Relaxed structures: Fm-3m Pb(110) on Fm-3m NiO(100)

3 cells of Pb(110) on 3 of NiO(100), with [1-1-2] along [01-1]; the film is strained by +2.5% and −3.5% in the plane and +1.3% along its normal. The learned potential PET-MAD placed the film on the substrate, for up to three pairs of terminations. DFT then relaxed up to 6 Å on each side of the interface, with the rest of the substrate held and the rest of the film rigid, and the same atoms of each slab alone.

The interface (Ni54O54Pb21), relaxed in r2SCAN+rVV10:
129
Lattice="0 5.8625 0 -8.8091 0 0 0 0 43.2" pbc="T T F"
O -7.343 1.442 6.535
O -4.407 1.442 6.535
O -1.47 1.442 6.535
Ni -5.875 2.907 6.549
Ni -2.939 2.907 6.549
Ni -0.003 2.907 6.549
O -7.344 4.373 6.535
O -4.407 4.373 6.535
O -1.471 4.373 6.535
Ni -5.875 5.839 6.547
Ni -2.939 5.839 6.547
Ni -0.003 5.839 6.547
Ni -7.344 1.441 8.645
Ni -4.407 1.441 8.645
Ni -1.471 1.441 8.645
Ni -7.343 4.372 8.646
Ni -4.407 4.372 8.646
Ni -1.471 4.372 8.646
O -5.876 2.906 8.667
O -2.939 2.906 8.667
O -0.003 2.906 8.667
O -5.875 5.838 8.664
O -2.938 5.838 8.664
O -0.002 5.838 8.664
Ni -5.874 2.906 10.749
Ni -2.937 2.906 10.749
Ni -0.001 2.906 10.749
Ni -5.874 5.838 10.748
Ni -2.938 5.838 10.748
Ni -0.001 5.838 10.748
O -7.342 1.441 10.767
O -4.405 1.441 10.767
O -1.469 1.441 10.767
O -7.342 4.372 10.767
O -4.406 4.372 10.767
O -1.469 4.372 10.767
Ni -7.341 1.44 12.858
Ni -4.404 1.44 12.858
Ni -1.468 1.44 12.858
O -5.873 2.906 12.858
O -2.936 2.906 12.858
O 0 2.906 12.858
Ni -7.341 4.371 12.858
Ni -4.404 4.371 12.858
Ni -1.468 4.371 12.858
O -5.873 5.837 12.858
O -2.936 5.837 12.858
O 0 5.837 12.858
O -7.341 1.445 14.933
O -4.404 1.445 14.933
O -1.468 1.445 14.933
Ni -5.873 2.911 14.933
Ni -2.936 2.911 14.933
Ni 0 2.911 14.933
O -7.341 4.376 14.933
O -4.404 4.376 14.933
O -1.468 4.376 14.933
Ni -5.873 5.842 14.933
Ni -2.936 5.842 14.933
Ni 0 5.842 14.933
Ni -7.341 1.45 17.007
Ni -4.404 1.45 17.007
Ni -1.468 1.45 17.007
O -5.873 2.916 17.007
O -2.936 2.916 17.007
O 0 2.916 17.007
Ni -7.341 4.382 17.007
Ni -4.404 4.382 17.007
Ni -1.468 4.382 17.007
O -5.873 5.847 17.007
O -2.936 5.847 17.007
O 0 5.847 17.007
O -7.339 1.455 19.085
O -4.402 1.455 19.084
O -1.464 1.457 19.087
Ni -8.806 2.921 19.09
Ni -5.871 2.921 19.089
Ni -2.933 2.922 19.089
O -7.34 4.388 19.088
O -4.402 4.387 19.084
O -1.464 4.385 19.085
Ni -8.806 5.853 19.09
Ni -5.87 5.853 19.089
Ni -2.933 5.851 19.088
Ni -7.333 1.464 21.178
Ni -4.398 1.464 21.168
Ni -1.465 1.461 21.171
O -8.803 2.926 21.173
O -5.872 2.931 21.16
O -2.927 2.924 21.169
Ni -7.335 4.394 21.172
Ni -4.401 4.392 21.172
Ni -1.461 4.397 21.175
O -8.803 5.86 21.168
O -5.87 5.854 21.17
O -2.929 5.859 21.157
Ni -5.852 0.019 23.235
O -7.332 1.47 23.215
O -4.387 1.466 23.195
O -1.456 1.489 23.231
Ni -8.798 2.931 23.24
Ni -2.93 2.959 23.238
O -7.326 4.405 23.23
O -4.398 4.407 23.208
O -1.453 4.401 23.208
Ni -8.802 0.02 23.256
Ni -5.856 2.926 23.271
Ni -2.938 5.849 23.258
Pb -2.142 0.806 25.799
Pb -7.963 4.76 25.82
Pb -5.101 2.772 25.928
Pb -2.208 3.706 27.302
Pb -8.108 1.853 27.386
Pb -5.173 5.717 27.383
Pb -2.1 0.849 29.259
Pb -5.012 2.814 29.266
Pb -7.933 4.793 29.297
Pb -7.95 1.834 31.061
Pb -2.077 3.788 31.061
Pb -5.013 5.742 31.061
Pb -2.075 0.856 32.82
Pb -5.011 2.81 32.82
Pb -7.948 4.764 32.82
Pb -7.958 1.834 34.655
Pb -2.086 3.788 34.655
Pb -5.022 5.742 34.655
Pb -2.074 0.854 36.16
Pb -5.01 2.808 36.16
Pb -7.947 4.762 36.16

The strained slab of Fm-3m Pb(110) alone (Pb21), relaxed in r2SCAN+rVV10:
21
Lattice="0 5.8625 0 -8.8091 0 0 0 0 24" pbc="T T F"
Pb -2.157 0.868 6.912
Pb -5.093 2.822 6.912
Pb -8.03 4.777 6.912
Pb -8.031 1.844 8.368
Pb -2.158 3.798 8.368
Pb -5.095 5.752 8.368
Pb -2.153 0.867 10.199
Pb -5.089 2.821 10.199
Pb -8.025 4.775 10.199
Pb -8.028 1.845 12.017
Pb -2.155 3.799 12.017
Pb -5.091 5.753 12.017
Pb -2.153 0.867 13.775
Pb -5.09 2.821 13.775
Pb -8.026 4.776 13.775
Pb -8.036 1.845 15.611
Pb -2.164 3.799 15.611
Pb -5.1 5.753 15.611
Pb -2.152 0.865 17.116
Pb -5.088 2.819 17.116
Pb -8.024 4.773 17.116
